Relaxed structures from a DFT study of these cases:
- the reaction SiMe2(NMe2)2 → SiMe2(NMe2)* + NMe2* (SiMe2(NMe2)2 = bis(dimethylamino)dimethylsilane) on amorphous WO3 with 4.1 OH per nm² (a model of tungsten's native oxide)
- the reaction O-H* + SiMe2(NMe2)2 → O-SiMe2(NMe2)* + HNMe2 (with further changes of bonds; SiMe2(NMe2)2 = bis(dimethylamino)dimethylsilane) on amorphous WO3 with 4.1 OH per nm² (a model of tungsten's native oxide)
- bis(dimethylamino)dimethylsilane adsorbed on amorphous WO3 with 4.1 OH per nm² (a model of tungsten's native oxide)

They can include metastable forms and reference structures, such as a clean host or a free molecule. Learned potentials proposed many of the starting structures, and made any amorphous part.

A slab (C6H24N2O75SiW24), relaxed in r2SCAN+rVV10 with the first 41 atoms held:
132
Lattice="13 0 0 -6.5 11.2583 0 0 0 32.5" pbc="T T F"
O 9.265 6.312 6
O 4.03 7.802 6.834
O 5.082 1.396 6.901
O 6.802 7.093 6.996
W 8.525 6.497 7.505
O 9.619 2.319 7.848
W 5.19 7.299 7.954
O -4.59 11.031 8.09
O 8.461 4.839 8.161
O -3.351 7.589 8.39
W 5.209 1.922 8.495
O -0.436 8.037 8.542
O 4.078 3.421 8.591
O 6.772 2.964 8.651
O 0 2.267 8.779
O 4.562 5.848 8.786
O 1.914 5.646 9.039
W 8.707 3.062 9.056
O 5.324 8.605 9.173
O 6.236 0.538 9.312
O -2.498 9.728 9.434
O 3.776 1.086 9.534
O 7.17 6.813 9.628
W -1.751 8.041 9.59
W 3.144 4.679 9.686
W -3.952 10.958 9.659
O -5.116 9.355 10.006
O -2.032 6.262 10.066
O 8.383 1.628 10.191
O 9.856 3.882 10.182
O 2.038 3.284 10.321
W 0.402 2.379 10.408
O 1.269 0.734 10.642
W 6.707 8.163 10.662
O -0.513 4.042 10.75
W 7.045 0.512 11.014
O 11.819 1.503 11.228
O 2.555 7.682 11.188
O 1.342 10.29 11.179
O 3.686 5.254 11.292
O -0.996 8.367 11.286
O 5.654 9.822 11.277
W -1.922 4.95 11.445
O 5.272 7.295 11.642
O 5.399 0.195 11.777
O -3.479 10.385 11.781
O 9.245 5.723 12.04
O 7.752 7.871 12.201
W 5.131 11.232 12.194
O -0.992 6.119 12.421
W 3.577 7.046 12.375
O 7.336 1.64 12.54
O 3.253 1.659 12.644
O 0.503 2.658 12.724
O 3.472 11.018 12.729
O 10.641 3.737 12.77
W 3.875 0.116 12.979
W -0.636 8.204 13.183
O 1.059 8.831 13.34
W 8.77 6.808 13.373
O -2.707 7.686 13.413
O 2.267 6.156 13.521
O 3.649 8.495 13.545
O 6.164 11.177 13.607
O -1.357 9.699 13.71
O 4.547 5.771 14.016
O 2.379 3.627 14.149
O 7.217 5.916 14.072
O 5.342 0.954 14.246
W 6.87 1.853 14.335
O 6.23 3.479 14.339
W 0.57 3.119 14.402
W 2.534 9.857 14.425
O 7.974 0.033 14.526
O 8.829 2.704 14.486
O -3.712 10.884 14.531
O 11.508 2.041 14.642
O -0.721 4.404 14.632
O 9.659 5.38 14.625
W 10.286 3.678 14.695
H -0.654 6.213 14.698
O -0.462 7.175 14.735
O 8.188 8.241 14.868
W 2.925 5.203 15.022
O 4.096 10.659 15.264
O 0.765 1.625 15.406
W 5.978 5.443 15.36
W 12.115 0.444 15.657
O 2.063 9.013 15.849
W -4.219 9.641 15.798
O 4.316 4.511 16.004
O 1.368 4.338 16.076
H 2.23 7.498 16.082
O 6.905 10.476 16.102
O 2.583 6.57 16.199
O 5.84 6.91 16.214
O -2.664 9.059 16.229
O 7.085 1.825 16.274
H 4.125 1.274 16.463
H 7.73 1.212 16.641
H 7.125 3.563 16.64
O 10.459 3.581 16.566
O 6.996 4.539 16.641
H 0.819 4.941 16.59
H -1.563 11.026 16.904
H 10.834 2.793 17.005
O 11.631 1.061 17.195
H 2.023 1.818 17.227
C 4.256 0.538 17.256
H 7.959 6.752 17.402
H -3.326 7.194 17.527
N -3.568 11.212 17.592
H 6.237 8.38 17.734
N -4.696 8.777 17.906
C 2.044 1.064 18.01
C 8.686 7.337 17.96
H 4.688 1.047 18.125
H 1.026 0.715 18.17
H -1.379 8.79 18.178
C 6.908 8.908 18.407
H 6.611 9.952 18.451
Si -3.548 9.871 18.768
H 2.415 1.525 18.931
H 8.684 6.987 18.997
C -1.878 9.135 19.079
H 6.839 8.47 19.407
H -1.248 9.885 19.564
H -1.972 8.298 19.776
C -4.251 10.377 20.416
H -5.231 10.848 20.373
H -3.563 11.073 20.902
H -4.326 9.499 21.064

A slab (C6H24N2O75SiW24), relaxed in r2SCAN+rVV10 with the first 41 atoms held:
132
Lattice="13 0 0 -6.5 11.2583 0 0 0 32.5" pbc="T T F"
O 9.265 6.312 6
O 4.03 7.802 6.834
O 5.082 1.396 6.901
O 6.802 7.093 6.996
W 8.525 6.497 7.505
O 9.619 2.319 7.848
W 5.19 7.299 7.954
O -4.59 11.031 8.09
O 8.461 4.839 8.161
O -3.351 7.589 8.39
W 5.209 1.922 8.495
O -0.436 8.037 8.542
O 4.078 3.421 8.591
O 6.772 2.964 8.651
O 0 2.267 8.779
O 4.562 5.848 8.786
O 1.914 5.646 9.039
W 8.707 3.062 9.056
O 5.324 8.605 9.173
O 6.236 0.538 9.312
O -2.498 9.728 9.434
O 3.776 1.086 9.534
O 7.17 6.813 9.628
W -1.751 8.041 9.59
W 3.144 4.679 9.686
W -3.952 10.958 9.659
O -5.116 9.355 10.006
O -2.032 6.262 10.066
O 8.383 1.628 10.191
O 9.856 3.882 10.182
O 2.038 3.284 10.321
W 0.402 2.379 10.408
O 1.269 0.734 10.642
W 6.707 8.163 10.662
O -0.513 4.042 10.75
W 7.045 0.512 11.014
O 11.819 1.503 11.228
O 2.555 7.682 11.188
O 1.342 10.29 11.179
O 3.686 5.254 11.292
O -0.996 8.367 11.286
O 5.687 9.83 11.327
W -1.934 4.933 11.445
O 5.278 7.284 11.632
O 5.346 0.19 11.725
O -3.518 10.402 11.795
O 9.238 5.734 12.029
O 7.744 7.888 12.197
W 5.117 11.235 12.225
O -1.014 6.113 12.443
W 3.583 7.029 12.358
O 7.277 1.599 12.512
O 3.228 1.699 12.637
O 3.47 10.952 12.73
O 10.644 3.742 12.773
W 3.892 0.165 12.941
O 0.628 2.841 12.865
W -0.721 8.145 13.172
W 8.736 6.806 13.358
O -2.728 7.702 13.428
O 1.006 8.618 13.361
O 2.377 5.994 13.473
O 3.609 8.438 13.56
O -1.36 9.694 13.648
O 6.112 11.227 13.676
O 7.254 5.866 14.041
O 4.651 5.851 14.113
O 5.265 0.916 14.281
O 8.599 2.958 14.259
O 6.027 3.515 14.283
W 6.763 1.926 14.361
W 2.405 9.741 14.428
O 1.385 11.163 14.411
W 0.7 3.261 14.547
O -3.724 10.903 14.544
O 10.914 1.778 14.654
W 10.126 3.722 14.684
O 9.696 5.482 14.654
O 2.584 3.486 14.755
O -0.92 4.08 14.797
O -0.607 7.164 14.848
O 8.156 8.212 14.827
H -1.411 6.647 15.017
W 3.096 5.297 15.104
O 3.948 10.474 15.341
H 0.481 5.819 15.378
O 0.406 1.784 15.507
O 1.101 5.065 15.522
W 6.104 5.424 15.459
W -4.714 9.809 15.598
W 11.727 0.519 15.656
O 1.862 8.927 15.856
H -1.279 10.182 16.032
O 7.18 1.841 16.098
O 6.663 10.487 16.107
O 4.451 4.627 16.18
H 2.369 7.545 16.181
O 2.906 6.699 16.259
O 6.121 6.885 16.327
H 7.291 3.434 16.503
O 10.106 3.485 16.533
O 7.191 4.427 16.573
H 4.09 0.957 16.729
H 0.113 9.585 16.945
H 6.408 0.728 16.983
H 10.499 2.729 17.013
O -3.845 9.584 17.048
C -0.857 10.068 17.029
O 11.303 1.076 17.225
N 5.815 0.157 17.637
H -1.534 9.478 17.641
H 8.791 0.118 17.731
C 4.529 0.896 17.726
H 4.725 1.902 18.093
H 3.845 0.369 18.389
H 1.998 9.775 18.396
C 1.982 10.84 18.632
H 8.505 2.299 18.688
H 7.308 3.564 18.954
Si 6.815 0.135 19.21
C 7.812 2.711 19.42
H 2.736 11.027 19.399
N 6.853 1.703 19.854
H -0.475 9.187 19.949
H 5.28 3.044 20.303
H 8.391 3.083 20.273
C -0.588 10.208 20.316
H -1.657 10.414 20.388
C 5.858 2.234 20.766
H 5.162 1.458 21.083
H -0.172 10.245 21.325
H 6.338 2.644 21.663

A slab (C6H24N2O75SiW24), relaxed in r2SCAN+rVV10 with the first 41 atoms held:
132
Lattice="13 0 0 -6.5 11.2583 0 0 0 32.5" pbc="T T F"
O 9.265 6.312 6
O 4.03 7.802 6.834
O 5.082 1.396 6.901
O 6.802 7.093 6.996
W 8.525 6.497 7.505
O 9.619 2.319 7.848
W 5.19 7.299 7.954
O -4.59 11.031 8.09
O 8.461 4.839 8.161
O -3.351 7.589 8.39
W 5.209 1.922 8.495
O -0.436 8.037 8.542
O 4.078 3.421 8.591
O 6.772 2.964 8.651
O 0 2.267 8.779
O 4.562 5.848 8.786
O 1.914 5.646 9.039
W 8.707 3.062 9.056
O 5.324 8.605 9.173
O 6.236 0.538 9.312
O -2.498 9.728 9.434
O 3.776 1.086 9.534
O 7.17 6.813 9.628
W -1.751 8.041 9.59
W 3.144 4.679 9.686
W -3.952 10.958 9.659
O -5.116 9.355 10.006
O -2.032 6.262 10.066
O 8.383 1.628 10.191
O 9.856 3.882 10.182
O 2.038 3.284 10.321
W 0.402 2.379 10.408
O 1.269 0.734 10.642
W 6.707 8.163 10.662
O -0.513 4.042 10.75
W 7.045 0.512 11.014
O 11.819 1.503 11.228
O 2.555 7.682 11.188
O 1.342 10.29 11.179
O 3.686 5.254 11.292
O -0.996 8.367 11.286
O 5.682 9.82 11.317
W -1.929 4.937 11.454
O 5.276 7.286 11.641
O 5.387 0.193 11.754
O -3.496 10.408 11.768
O 9.253 5.745 12.041
O 7.755 7.865 12.198
W 5.121 11.234 12.211
O -1.001 6.108 12.445
W 3.582 7.032 12.358
O 7.281 1.655 12.53
O 3.27 1.7 12.644
O 3.475 10.956 12.745
O 0.674 2.854 12.779
O 10.615 3.721 12.755
W 3.865 0.141 12.966
W -0.685 8.171 13.183
W 8.755 6.802 13.385
O 1.016 8.697 13.375
O 2.38 6.008 13.475
O -2.704 7.669 13.491
O 12.641 -0.001 13.629
O 3.596 8.434 13.58
O -1.381 9.695 13.639
O 4.668 5.797 14.088
O 7.262 5.85 14.064
O 5.332 0.9 14.238
W 6.834 1.856 14.334
O 8.652 2.829 14.382
O 6.105 3.445 14.414
O 7.989 0.009 14.481
W 0.738 3.303 14.456
W 2.5 9.8 14.472
O -3.738 10.917 14.504
O 9.681 5.392 14.639
O 11.014 1.78 14.732
O 2.623 3.509 14.7
W 10.199 3.64 14.698
O -0.871 4.125 14.705
O -0.529 7.18 14.842
O 8.131 8.279 14.828
W 3.108 5.305 15.105
H -1.369 6.76 15.083
O 4.065 10.452 15.34
O 0.476 1.843 15.42
H 0.514 5.824 15.39
O 1.131 5.065 15.535
W 6.102 5.412 15.453
W 11.942 0.451 15.673
W -4.3 9.688 15.768
O 1.902 9 15.878
O -6.103 10.584 16.051
O 4.449 4.631 16.193
O 2.929 6.739 16.227
H 2.37 7.568 16.199
O -2.755 9.084 16.241
O 7.118 1.766 16.258
O 6.06 6.9 16.277
H 4.175 1.301 16.384
H 7.732 1.098 16.582
H 7.33 3.516 16.637
O 10.241 3.531 16.576
O 7.199 4.491 16.64
H -1.586 11.025 16.861
H 2.104 1.93 17.044
H 10.647 2.771 17.031
C 4.267 0.576 17.192
O 11.527 0.99 17.257
N 2.916 0.06 17.524
H 7.889 6.854 17.549
H -3.401 7.319 17.658
H 6.148 8.521 17.749
C 2.065 1.219 17.865
N -4.784 8.912 17.917
H 1.028 0.921 18.01
H 4.716 1.081 18.055
C 8.606 7.481 18.07
H -1.473 8.889 18.242
C 6.818 9.075 18.402
H 6.529 10.122 18.396
Si -3.631 10.03 18.747
H 2.429 1.715 18.771
H 8.601 7.203 19.13
C -1.981 9.277 19.121
H 6.737 8.683 19.42
H -1.346 10.038 19.583
H -2.096 8.471 19.85
H -5.324 11.118 20.266
C -4.358 10.623 20.355
H 2.838 0.065 20.825
H -4.472 9.78 21.041

A slab (C6H24N2O75SiW24), relaxed in r2SCAN+rVV10 with the first 41 atoms held:
132
Lattice="13 0 0 -6.5 11.2583 0 0 0 32.5" pbc="T T F"
O 9.265 6.312 6
O 4.03 7.802 6.834
O 5.082 1.396 6.901
O 6.802 7.093 6.996
W 8.525 6.497 7.505
O 9.619 2.319 7.848
W 5.19 7.299 7.954
O -4.59 11.031 8.09
O 8.461 4.839 8.161
O -3.351 7.589 8.39
W 5.209 1.922 8.495
O -0.436 8.037 8.542
O 4.078 3.421 8.591
O 6.772 2.964 8.651
O 0 2.267 8.779
O 4.562 5.848 8.786
O 1.914 5.646 9.039
W 8.707 3.062 9.056
O 5.324 8.605 9.173
O 6.236 0.538 9.312
O -2.498 9.728 9.434
O 3.776 1.086 9.534
O 7.17 6.813 9.628
W -1.751 8.041 9.59
W 3.144 4.679 9.686
W -3.952 10.958 9.659
O -5.116 9.355 10.006
O -2.032 6.262 10.066
O 8.383 1.628 10.191
O 9.856 3.882 10.182
O 2.038 3.284 10.321
W 0.402 2.379 10.408
O 1.269 0.734 10.642
W 6.707 8.163 10.662
O -0.513 4.042 10.75
W 7.045 0.512 11.014
O 11.819 1.503 11.228
O 2.555 7.682 11.188
O 1.342 10.29 11.179
O 3.686 5.254 11.292
O -0.996 8.367 11.286
O 5.687 9.829 11.327
W -1.934 4.932 11.445
O 5.278 7.283 11.631
O 5.341 0.183 11.719
O -3.522 10.394 11.789
O 9.236 5.733 12.023
O 7.743 7.887 12.198
W 5.12 11.236 12.224
O -1.015 6.111 12.442
W 3.585 7.031 12.356
O 7.268 1.593 12.513
O 3.222 1.693 12.634
O 3.472 10.953 12.729
O 10.635 3.741 12.773
W 3.89 0.159 12.932
O 0.628 2.846 12.871
W -0.721 8.15 13.175
W 8.736 6.8 13.357
O -2.728 7.694 13.43
O 1.005 8.629 13.361
O 2.37 5.997 13.47
O 3.608 8.437 13.559
O -1.368 9.691 13.653
O 6.117 11.23 13.674
O 7.246 5.857 14.032
O 4.644 5.851 14.108
O 5.254 0.911 14.272
O 8.592 2.935 14.275
O 6.019 3.507 14.288
W 6.753 1.914 14.374
W 2.404 9.748 14.425
O 1.392 11.18 14.42
O -3.743 10.892 14.527
W 0.693 3.266 14.552
O 9.682 5.47 14.649
O 10.916 1.776 14.654
W 10.118 3.711 14.684
O 2.579 3.493 14.77
O -0.927 4.078 14.8
O -0.6 7.157 14.84
O 8.155 8.194 14.833
H -1.41 6.654 15.023
W 3.083 5.311 15.099
O 3.957 10.471 15.334
W 6.1 5.422 15.448
H 0.47 5.831 15.366
O 0.41 1.787 15.513
O 1.091 5.076 15.516
W -4.716 9.798 15.591
W 11.73 0.515 15.654
O 1.875 8.937 15.854
O 7.124 1.842 16.119
O 6.667 10.48 16.104
O 4.443 4.633 16.18
H 2.374 7.567 16.187
O 2.898 6.707 16.257
O 6.113 6.883 16.315
H -0.192 10.511 16.381
H 3.911 0.625 16.538
H 7.312 3.447 16.492
O 10.1 3.482 16.533
O 7.183 4.433 16.581
H 3.701 2.372 16.729
H 10.471 2.722 17.022
O -3.834 9.594 17.039
H -1.62 9.656 16.981
O 11.314 1.066 17.226
H 5.911 1.682 17.224
C 3.876 1.436 17.259
C -0.63 10.021 17.253
H -0.006 9.158 17.487
H 1.839 11.145 17.632
H 3.082 1.258 17.985
N 5.184 1.508 17.962
H 4.995 3.573 18.349
H 8.891 1.26 18.592
C 8.504 0.235 18.651
Si -0.735 11.139 18.708
C 5.237 2.66 18.894
H 2.777 10.867 19.109
H 6.241 2.737 19.307
N 7.272 0.178 19.428
H -2.96 10.431 19.423
H 4.517 2.511 19.697
C -2.043 10.705 19.948
H -1.726 9.832 20.524
H 4.226 0.244 20.656
C 7.458 0.595 20.803
H 7.828 1.628 20.868
H 1.693 11.213 21.304
H 6.523 0.534 21.361

A slab (C6H24N2O75SiW24), relaxed in r2SCAN+rVV10 with the first 41 atoms held:
132
Lattice="13 0 0 -6.5 11.2583 0 0 0 32.5" pbc="T T F"
O 9.265 6.312 6
O 4.03 7.802 6.834
O 5.082 1.396 6.901
O 6.802 7.093 6.996
W 8.525 6.497 7.505
O 9.619 2.319 7.848
W 5.19 7.299 7.954
O -4.59 11.031 8.09
O 8.461 4.839 8.161
O -3.351 7.589 8.39
W 5.209 1.922 8.495
O -0.436 8.037 8.542
O 4.078 3.421 8.591
O 6.772 2.964 8.651
O 0 2.267 8.779
O 4.562 5.848 8.786
O 1.914 5.646 9.039
W 8.707 3.062 9.056
O 5.324 8.605 9.173
O 6.236 0.538 9.312
O -2.498 9.728 9.434
O 3.776 1.086 9.534
O 7.17 6.813 9.628
W -1.751 8.041 9.59
W 3.144 4.679 9.686
W -3.952 10.958 9.659
O -5.116 9.355 10.006
O -2.032 6.262 10.066
O 8.383 1.628 10.191
O 9.856 3.882 10.182
O 2.038 3.284 10.321
W 0.402 2.379 10.408
O 1.269 0.734 10.642
W 6.707 8.163 10.662
O -0.513 4.042 10.75
W 7.045 0.512 11.014
O 11.819 1.503 11.228
O 2.555 7.682 11.188
O 1.342 10.29 11.179
O 3.686 5.254 11.292
O -0.996 8.367 11.286
O 5.693 9.834 11.319
W -1.93 4.934 11.452
O 5.28 7.296 11.646
O 5.374 0.181 11.741
O -3.501 10.4 11.77
O 9.243 5.726 12.035
O 7.754 7.879 12.197
W 5.133 11.236 12.227
O -1.003 6.111 12.441
W 3.579 7.033 12.362
O 7.236 1.672 12.513
O 3.243 1.688 12.649
O 3.481 10.959 12.718
O 10.641 3.741 12.787
W 3.882 0.141 12.945
O 0.631 2.854 12.887
W -0.719 8.153 13.175
W 8.736 6.797 13.368
O -2.715 7.674 13.441
O 0.997 8.669 13.368
O 2.386 6.001 13.462
O 3.577 8.441 13.58
O -1.387 9.688 13.649
O 6.134 11.214 13.676
O 7.249 5.851 14.047
O 4.665 5.825 14.11
O 5.312 0.904 14.237
W 6.802 1.88 14.332
O 8.62 2.888 14.328
O 7.953 0.007 14.421
O 6.069 3.458 14.422
W 2.411 9.77 14.444
O -3.727 10.882 14.499
W 0.718 3.27 14.567
O 10.947 1.761 14.668
O 2.602 3.513 14.739
W 10.149 3.703 14.705
O 9.679 5.447 14.656
O -0.915 4.071 14.823
O -0.572 7.162 14.838
O 8.18 8.189 14.838
W 3.097 5.313 15.112
H -1.389 6.691 15.062
H 0.486 5.854 15.328
O 3.979 10.454 15.333
O 0.433 1.78 15.51
O 1.104 5.098 15.496
W 6.103 5.468 15.486
W -4.661 9.789 15.61
W 11.771 0.495 15.659
O 1.807 9.025 15.871
O 6.72 10.481 16.127
O 7.133 1.776 16.229
O 4.452 4.703 16.223
O 2.899 6.783 16.176
H 2.294 7.572 16.202
H 2.897 1.393 16.333
O 6.115 6.958 16.292
H 7.622 1.032 16.597
H 7.323 3.538 16.648
O 10.131 3.479 16.555
O 7.198 4.511 16.636
H 4.3 2.38 16.669
O -3.733 9.564 17.013
C 3.645 1.621 17.095
H 10.545 2.759 17.066
O 11.339 1.038 17.229
H 4.229 0.714 17.273
H -0.075 4.317 17.765
H -0.021 2.591 18.159
H 1.854 5.706 18.23
C 0.353 3.571 18.449
N 1.802 3.612 18.406
H 0.913 0.543 18.501
H 5.649 2.424 18.51
Si 2.787 2.181 18.646
H 3.385 4.968 18.714
C 2.303 4.909 18.831
C 1.667 0.812 19.245
H -4.235 11.177 19.436
C 5.402 2.779 19.509
H -0.038 3.798 19.453
H 5.656 3.85 19.561
N 4.008 2.539 19.81
H 2.058 5.119 19.883
H 1.135 1.07 20.164
H 6.049 2.257 20.225
C 3.644 2.947 21.149
H 2.577 2.797 21.322
H 3.866 4.01 21.326
H 4.192 2.367 21.902

A slab (C6H24N2O75SiW24), relaxed in r2SCAN+rVV10 with the first 41 atoms held:
132
Lattice="13 0 0 -6.5 11.2583 0 0 0 32.5" pbc="T T F"
O 9.265 6.312 6
O 4.03 7.802 6.834
O 5.082 1.396 6.901
O 6.802 7.093 6.996
W 8.525 6.497 7.505
O 9.619 2.319 7.848
W 5.19 7.299 7.954
O -4.59 11.031 8.09
O 8.461 4.839 8.161
O -3.351 7.589 8.39
W 5.209 1.922 8.495
O -0.436 8.037 8.542
O 4.078 3.421 8.591
O 6.772 2.964 8.651
O 0 2.267 8.779
O 4.562 5.848 8.786
O 1.914 5.646 9.039
W 8.707 3.062 9.056
O 5.324 8.605 9.173
O 6.236 0.538 9.312
O -2.498 9.728 9.434
O 3.776 1.086 9.534
O 7.17 6.813 9.628
W -1.751 8.041 9.59
W 3.144 4.679 9.686
W -3.952 10.958 9.659
O -5.116 9.355 10.006
O -2.032 6.262 10.066
O 8.383 1.628 10.191
O 9.856 3.882 10.182
O 2.038 3.284 10.321
W 0.402 2.379 10.408
O 1.269 0.734 10.642
W 6.707 8.163 10.662
O -0.513 4.042 10.75
W 7.045 0.512 11.014
O 11.819 1.503 11.228
O 2.555 7.682 11.188
O 1.342 10.29 11.179
O 3.686 5.254 11.292
O -0.996 8.367 11.286
O 5.694 9.834 11.32
W -1.93 4.934 11.453
O 5.28 7.296 11.646
O 5.374 0.181 11.741
O -3.501 10.4 11.77
O 9.243 5.725 12.036
O 7.754 7.878 12.196
W 5.134 11.237 12.227
O -1.003 6.112 12.441
W 3.579 7.033 12.362
O 7.235 1.674 12.512
O 3.243 1.689 12.647
O 3.481 10.959 12.718
O 10.645 3.743 12.79
W 3.882 0.143 12.945
O 0.629 2.859 12.898
W -0.72 8.154 13.175
W 8.736 6.797 13.368
O -2.715 7.674 13.44
O 0.996 8.671 13.368
O 2.388 6.001 13.463
O 3.576 8.442 13.58
O -1.388 9.689 13.649
O 6.135 11.216 13.676
O 7.25 5.851 14.047
O 4.666 5.826 14.111
O 5.312 0.905 14.236
W 6.802 1.881 14.331
O 8.62 2.889 14.326
O 7.952 0.008 14.419
O 6.068 3.459 14.423
W 2.41 9.77 14.443
O -3.729 10.884 14.499
W 0.716 3.273 14.577
O 10.947 1.762 14.671
O 2.601 3.515 14.746
W 10.148 3.703 14.707
O 9.679 5.448 14.658
O -0.917 4.074 14.834
O -0.573 7.164 14.838
O 8.179 8.191 14.836
W 3.098 5.315 15.114
H -1.389 6.69 15.06
H 0.487 5.859 15.33
O 3.979 10.454 15.332
O 0.431 1.78 15.518
O 1.105 5.104 15.5
W 6.104 5.469 15.487
W -4.662 9.79 15.609
W 11.77 0.496 15.661
O 1.807 9.028 15.871
O 6.719 10.481 16.129
O 7.135 1.777 16.228
O 4.453 4.705 16.226
O 2.903 6.787 16.175
H 2.296 7.576 16.203
H 2.898 1.398 16.328
O 6.117 6.959 16.293
H 7.623 1.032 16.596
H 7.324 3.538 16.648
O 10.124 3.477 16.556
O 7.199 4.511 16.636
H 4.299 2.384 16.673
O -3.734 9.565 17.011
C 3.641 1.624 17.094
H 10.537 2.756 17.068
O 11.335 1.035 17.231
H 4.224 0.716 17.273
H -0.082 4.323 17.757
H -0.033 2.597 18.155
H 1.852 5.708 18.221
C 0.344 3.577 18.442
N 1.793 3.614 18.399
H 0.902 0.546 18.484
H 5.64 2.426 18.521
Si 2.775 2.182 18.641
H 3.38 4.965 18.71
C 2.297 4.91 18.824
C 1.651 0.813 19.233
H -0.046 3.809 19.446
H -4.252 11.177 19.426
C 5.386 2.781 19.518
H 5.637 3.852 19.571
N 3.992 2.537 19.812
H 2.051 5.122 19.876
H 1.114 1.071 20.149
H 6.031 2.26 20.239
C 3.621 2.941 21.15
H 2.553 2.785 21.318
H 3.837 4.005 21.33
H 4.168 2.362 21.905

A slab (C4H17NO75SiW24), relaxed in r2SCAN+rVV10 with the first 41 atoms held:
122
Lattice="13 0 0 -6.5 11.2583 0 0 0 32.5" pbc="T T F"
O 9.265 6.312 6
O 4.03 7.802 6.834
O 5.082 1.396 6.901
O 6.802 7.093 6.996
W 8.525 6.497 7.505
O 9.619 2.319 7.848
W 5.19 7.299 7.954
O -4.59 11.031 8.09
O 8.461 4.839 8.161
O -3.351 7.589 8.39
W 5.209 1.922 8.495
O -0.436 8.037 8.542
O 4.078 3.421 8.591
O 6.772 2.964 8.651
O 0 2.267 8.779
O 4.562 5.848 8.786
O 1.914 5.646 9.039
W 8.707 3.062 9.056
O 5.324 8.605 9.173
O 6.236 0.538 9.312
O -2.498 9.728 9.434
O 3.776 1.086 9.534
O 7.17 6.813 9.628
W -1.751 8.041 9.59
W 3.144 4.679 9.686
W -3.952 10.958 9.659
O -5.116 9.355 10.006
O -2.032 6.262 10.066
O 8.383 1.628 10.191
O 9.856 3.882 10.182
O 2.038 3.284 10.321
W 0.402 2.379 10.408
O 1.269 0.734 10.642
W 6.707 8.163 10.662
O -0.513 4.042 10.75
W 7.045 0.512 11.014
O 11.819 1.503 11.228
O 2.555 7.682 11.188
O 1.342 10.29 11.179
O 3.686 5.254 11.292
O -0.996 8.367 11.286
O 5.712 9.841 11.316
W -1.937 4.933 11.449
O 5.277 7.306 11.641
O 5.382 0.176 11.746
O -3.498 10.409 11.781
O 9.235 5.73 12.035
O 7.765 7.901 12.191
W 5.155 11.237 12.232
O -1.014 6.102 12.442
W 3.572 7.028 12.371
O 7.213 1.725 12.482
O 3.257 1.708 12.604
O 3.506 10.948 12.707
O 10.608 3.732 12.775
W 3.886 0.167 12.943
O 0.662 2.823 12.855
W -0.737 8.155 13.183
O 2.334 6.005 13.444
W 8.722 6.805 13.361
O 0.987 8.645 13.37
O -2.714 7.671 13.453
O 3.573 8.442 13.58
O -1.389 9.698 13.66
O 6.148 11.204 13.693
O 4.623 5.839 14.058
O 7.247 5.911 14.05
O 5.307 0.948 14.218
W 6.815 1.917 14.313
O 1.436 11.229 14.293
O 8.633 2.849 14.4
O 6.085 3.489 14.395
W 2.391 9.759 14.429
W 0.74 3.264 14.533
O -3.727 10.96 14.521
O 10.969 1.764 14.648
O 2.624 3.508 14.728
W 10.166 3.706 14.701
O 9.678 5.436 14.656
O -0.894 4.08 14.752
O -0.579 7.16 14.844
O 8.203 8.242 14.837
H -1.394 6.676 15.047
W 3.116 5.329 15.076
O 3.961 10.473 15.34
H 0.494 5.807 15.374
O 0.443 1.799 15.502
O 1.121 5.061 15.524
W 6.137 5.516 15.549
W -4.66 9.837 15.606
W 11.759 0.493 15.652
O 1.776 9.053 15.875
O 6.716 10.499 16.141
O 7.103 1.561 16.172
O 4.459 4.714 16.214
O 2.89 6.782 16.17
H 2.289 7.572 16.169
O 6.022 7.06 16.265
O 10.242 3.507 16.56
O 7.224 4.659 16.621
H 4.136 0.719 16.78
H 4.231 2.478 16.906
H 10.695 2.756 16.996
O -3.721 9.638 17.012
O 11.345 1.073 17.22
C 4.496 1.542 17.404
Si 6.317 1.348 17.565
H 7.157 3.53 17.701
H -0.093 10.22 17.926
H 3.973 1.477 18.361
H 8.951 2.031 18.36
H 1.429 10.941 18.431
C 0.347 11.076 18.445
N 6.996 2.82 18.483
H 5.182 3.792 18.917
C 8.331 2.56 19.081
H 8.803 3.511 19.323
C 6.079 3.476 19.443
H -0.003 11.049 19.48
H 6.573 4.351 19.865
H 8.217 1.955 19.979
H 5.818 2.783 20.244
